Relaxed surfaces of In3GaBi4 (P-43m)

Miller indices refer to the conventional cell with roughly a = 6.4 Å. A slab's termination, or an adsorbate's site, needn't be the most stable one. Unless it was free, the lattice is the bulk crystal's, which may come from another functional.

A (100) slab (8 Bi, 2 Ga and 6 In atoms), relaxed in r2SCAN+rVV10 with the first 8 atoms held:
16
Lattice="6.3721 0 0 0 6.3721 0 0 0 25.8695" pbc="T T F"
In 3.186 0 10.416
In 0 3.186 10.416
Ga 3.186 3.186 10.416
Bi 5.037 1.335 12.267
Bi 1.335 5.037 12.267
In 3.186 3.186 13.602
Bi 1.335 1.335 14.937
Bi 5.037 5.037 14.937
In 3.186 3.186 7.546
Bi 1.214 1.214 8.537
Bi 5.158 5.158 8.537
Ga 3.186 3.186 16.649
In 3.186 0 16.889
In 0 3.186 16.889
Bi 5.273 1.099 18.676
Bi 1.099 5.273 18.676

A (111) slab (12 Bi, 3 Ga and 9 In atoms), relaxed in r2SCAN+rVV10 with the first 8 atoms held:
24
Lattice="9.0115 0 0 4.5058 7.8042 0 0 0 23.6573" pbc="T T F"
Ga 9.012 5.203 10.909
Bi 4.506 2.601 11.381
Bi 9.012 2.18 11.978
Bi 6.393 6.714 11.978
Bi 11.63 6.714 11.978
In 4.506 0 12.748
In 2.253 3.902 12.748
In 6.759 3.902 12.748
Ga 0 0 7.126
Bi 2.366 1.366 7.735
Bi 6.646 1.366 7.735
Bi 4.506 5.072 7.735
Bi 9.012 5.203 7.881
In 9.012 2.49 9.083
In 6.662 6.559 9.083
In 11.361 6.559 9.083
Ga 4.506 2.601 14.435
Bi 0 0 14.765
Bi 7.214 4.165 15.737
Bi 10.809 4.165 15.737
Bi 9.012 7.279 15.737
In 2.264 1.307 15.954
In 6.748 1.307 15.954
In 4.506 5.19 15.954
